Relaxed surfaces of PbTiO3 (P4mm)

Miller indices refer to the conventional cell with roughly a = 3.9 Å, c = 4.2 Å. A slab's termination, or an adsorbate's site, needn't be the most stable one. Unless it was free, the lattice is the bulk crystal's, which may come from another functional.

A (100) slab (30 O, 10 Pb and 10 Ti atoms), relaxed in r2SCAN+rVV10:
50
Lattice="3.8752 0 0 0 8.4224 0 0 0 34.076" pbc="T T F"
O 1.938 6.824 7.44
Pb 0 8.259 7.46
O 1.938 0.726 8.957
O 0 2.665 9.243
Ti 1.938 6.349 9.174
O 1.938 4.583 9.346
O 0 6.874 9.313
Ti 1.938 2.471 9.418
O 1.938 2.549 11.246
Pb 0 4.287 11.194
O 1.938 6.906 11.199
Pb 0 8.418 11.176
O 1.938 4.744 13.099
Ti 1.938 6.515 13.115
O 0 6.868 13.139
O 1.938 0.513 13.218
Ti 1.938 2.271 13.217
O 0 2.644 13.173
Pb 0 0.008 15.094
O 1.938 2.669 15.108
Pb 0 4.24 15.097
O 1.938 6.828 15.091
O 1.938 0.522 17.028
O 0 2.644 17.031
O 1.938 4.733 17.048
Ti 1.938 6.496 17.014
O 0 6.855 17.045
Ti 1.938 2.285 17.062
Pb 0 0.029 18.979
O 1.938 2.617 18.985
Pb 0 4.219 18.982
O 1.938 6.88 18.968
O 0 2.656 20.937
O 1.938 4.724 20.858
Ti 1.938 6.482 20.859
O 0 6.855 20.903
O 1.938 0.533 20.977
Ti 1.938 2.303 20.961
O 1.938 6.76 22.83
Pb 0 0.076 22.882
O 1.938 2.695 22.877
Pb 0 4.207 22.9
O 1.938 0.371 24.73
Ti 1.938 6.682 24.658
O 0 2.663 24.763
O 0 6.876 24.833
Ti 1.938 2.137 24.902
O 1.938 4.937 25.119
O 1.938 2.613 26.636
Pb 0 4.048 26.616

A (100) slab (42 O, 14 Pb and 14 Ti atoms), relaxed in r2SCAN+rVV10 with the first 14 atoms held:
70
Lattice="3.8752 0 0 0 8.4224 0 0 0 41.8264" pbc="T T F"
Pb 0 0.014 18.976
O 1.938 2.641 18.976
Pb 0 4.226 18.976
O 1.938 6.853 18.976
O 1.938 0.518 20.913
Ti 1.938 2.283 20.913
O 0 2.641 20.913
O 1.938 4.729 20.913
Ti 1.938 6.494 20.913
O 0 6.853 20.913
Pb 0 0.014 22.851
O 1.938 2.641 22.851
Pb 0 4.226 22.851
O 1.938 6.853 22.851
O 1.938 6.821 7.441
Pb 0 8.256 7.461
O 1.938 0.721 8.959
O 0 2.661 9.239
Ti 1.938 6.345 9.175
O 1.938 4.579 9.347
O 0 6.87 9.315
Ti 1.938 2.467 9.416
O 1.938 2.546 11.244
Pb 0 4.285 11.196
O 1.938 6.903 11.2
Pb 0 8.414 11.173
O 1.938 4.743 13.101
Ti 1.938 6.514 13.119
O 0 6.865 13.141
O 1.938 0.508 13.216
Ti 1.938 2.265 13.214
O 0 2.641 13.17
O 1.938 2.665 15.106
Pb 0 4.246 15.091
O 1.938 6.827 15.094
Pb 0 8.418 15.095
O 1.938 0.524 17.034
Ti 1.938 2.287 17.048
O 0 2.648 17.032
O 1.938 4.725 17.042
Ti 1.938 6.489 17.031
O 0 6.847 17.042
O 1.938 0.514 24.784
Ti 1.938 2.278 24.796
O 0 2.635 24.784
O 1.938 4.735 24.792
Ti 1.938 6.498 24.779
O 0 6.859 24.794
Pb 0 0.034 26.735
O 1.938 2.616 26.732
Pb 0 4.206 26.731
O 1.938 6.876 26.721
O 1.938 4.719 28.611
Ti 1.938 6.477 28.613
O 1.938 0.532 28.725
Ti 1.938 2.303 28.707
O 0 2.653 28.685
O 0 6.852 28.656
Pb 0 0.074 30.63
O 1.938 2.692 30.626
O 1.938 6.757 30.582
Pb 0 4.203 30.653
Ti 1.938 6.679 32.41
O 1.938 0.368 32.48
O 0 2.659 32.511
O 0 6.873 32.587
Ti 1.938 2.134 32.651
O 1.938 4.933 32.868
O 1.938 2.61 34.385
Pb 0 4.045 34.366
